Relaxed point defects in NbN3Re5 (P63mc)

Each is one defect in a periodic cell, named by the atoms that it adds and removes. Nearby atoms may have rearranged, and its site needn't be the most stable one. Unless it was free, the lattice is the bulk crystal's, which may come from another functional.

One N vacancy (N53Nb18Re90), relaxed in r2SCAN:
161
Lattice="-8.5525 0 0 4.2763 -7.4067 0 0 0 29.7601" pbc="T T T"
Nb -4.276 -5.761 -0.002
Nb -1.425 -5.762 0.004
Nb 1.425 -5.762 0.004
Nb -5.701 -3.29 0.004
Nb -2.852 -3.29 0.004
Nb 0 -3.292 0.009
Nb -7.125 -0.823 0.004
Nb -4.276 -0.823 0.007
Nb -1.427 -0.823 0.004
N -2.849 -6.585 1.455
N 0 -6.588 1.461
N 2.849 -6.585 1.455
N -4.276 -4.113 1.455
N -1.427 -4.116 1.472
N 1.427 -4.116 1.472
N -5.698 -1.644 1.461
N -2.854 -1.644 1.461
N 0 -1.644 1.472
Re -4.276 -5.761 2.867
Re -1.43 -5.758 2.878
Re 1.43 -5.758 2.878
Re -5.701 -3.297 2.878
Re -2.851 -3.297 2.878
Re 0 -3.292 2.888
Re -7.132 -0.82 2.878
Re -4.276 -0.823 2.9
Re -1.421 -0.82 2.878
Re -2.896 -6.557 4.936
Re 0 -6.574 4.932
Re 2.896 -6.557 4.936
Re -4.276 -4.167 4.936
Re -1.444 -4.126 4.927
Re 1.444 -4.126 4.927
Re -5.71 -1.651 4.932
Re -2.843 -1.651 4.932
Re 0 -1.624 4.927
N -1.47 -5.775 6.398
N 1.47 -5.775 6.398
N -5.667 -3.324 6.398
N -2.885 -3.324 6.398
N 0 -3.292 6.372
N -7.138 -0.777 6.398
N -4.276 -0.823 6.373
N -1.415 -0.777 6.398
Re -2.883 -6.565 7.731
Re 0 -6.581 7.732
Re 2.883 -6.565 7.731
Re -4.276 -4.152 7.731
Re -1.439 -4.123 7.725
Re 1.439 -4.123 7.725
Re -5.704 -1.648 7.732
Re -2.848 -1.648 7.732
Re 0 -1.63 7.725
Re -4.276 -5.761 9.885
Re -1.432 -5.764 9.893
Re 1.432 -5.764 9.893
Re -5.696 -3.296 9.893
Re -2.857 -3.296 9.893
Re 0 -3.292 9.873
Re -7.128 -0.816 9.893
Re -4.276 -0.823 9.869
Re -1.425 -0.816 9.893
Re -2.85 -6.584 12.022
Re 0 -6.584 12.021
Re 2.85 -6.584 12.022
Re -4.276 -4.114 12.022
Re -1.426 -4.115 12.006
Re 1.426 -4.115 12.006
Re -5.702 -1.646 12.021
Re -2.851 -1.646 12.021
Re 0 -1.645 12.006
N -4.276 -5.761 13.399
N -1.425 -5.761 13.396
N 1.425 -5.761 13.396
N -5.701 -3.292 13.396
N -2.851 -3.292 13.396
N 0 -3.292 13.389
N -7.127 -0.823 13.396
N -4.276 -0.823 13.387
N -1.426 -0.823 13.396
Nb -2.851 -6.584 14.877
Nb 0 -6.583 14.876
Nb 2.851 -6.584 14.877
Nb -4.276 -4.115 14.877
Nb -1.424 -4.114 14.872
Nb 1.424 -4.114 14.872
Nb -5.702 -1.646 14.876
Nb -2.85 -1.646 14.876
Nb 0 -1.647 14.872
N -4.276 -5.761 16.336
N -1.425 -5.76 16.329
N 1.425 -5.76 16.329
N -5.702 -3.292 16.329
N -2.85 -3.292 16.329
N 0 -3.292 16.328
N -7.127 -0.823 16.329
N -4.276 -0.823 16.329
N -1.425 -0.823 16.329
Re -2.85 -6.584 17.755
Re 0 -6.584 17.754
Re 2.85 -6.584 17.755
Re -4.276 -4.114 17.755
Re -1.425 -4.115 17.753
Re 1.425 -4.115 17.753
Re -5.701 -1.646 17.754
Re -2.851 -1.646 17.754
Re 0 -1.646 17.753
Re -4.276 -5.761 19.803
Re -1.425 -5.761 19.802
Re 1.425 -5.761 19.802
Re -5.702 -3.292 19.802
Re -2.851 -3.292 19.802
Re 0 -3.292 19.803
Re -7.127 -0.823 19.802
Re -4.276 -0.823 19.804
Re -1.425 -0.823 19.802
N -2.851 -6.584 21.258
N 0 -6.583 21.258
N 2.851 -6.584 21.258
N -4.276 -4.114 21.258
N -1.425 -4.115 21.258
N 1.425 -4.115 21.258
N -5.702 -1.646 21.258
N -2.85 -1.646 21.258
N 0 -1.646 21.258
Re -4.276 -5.761 22.619
Re -1.425 -5.761 22.619
Re 1.425 -5.761 22.619
Re -5.702 -3.292 22.619
Re -2.851 -3.292 22.619
Re 0 -3.292 22.62
Re -7.127 -0.823 22.619
Re -4.276 -0.823 22.619
Re -1.425 -0.823 22.619
Re -2.851 -6.584 24.769
Re 0 -6.584 24.769
Re 2.851 -6.584 24.769
Re -4.276 -4.115 24.769
Re -1.425 -4.115 24.769
Re 1.425 -4.115 24.769
Re -5.701 -1.646 24.769
Re -2.851 -1.646 24.769
Re 0 -1.646 24.769
Re -4.276 -5.761 26.905
Re -1.425 -5.76 26.905
Re 1.425 -5.76 26.905
Re -5.702 -3.291 26.905
Re -2.85 -3.291 26.905
Re 0 -3.292 26.907
Re -7.127 -0.824 26.905
Re -4.276 -0.823 26.907
Re -1.425 -0.824 26.905
N -2.85 -6.584 28.278
N 0 -6.584 28.28
N 2.85 -6.584 28.278
N -4.276 -4.113 28.278
N -1.425 -4.115 28.282
N 1.425 -4.115 28.282
N -5.701 -1.646 28.28
N -2.851 -1.646 28.28
N 0 -1.646 28.282
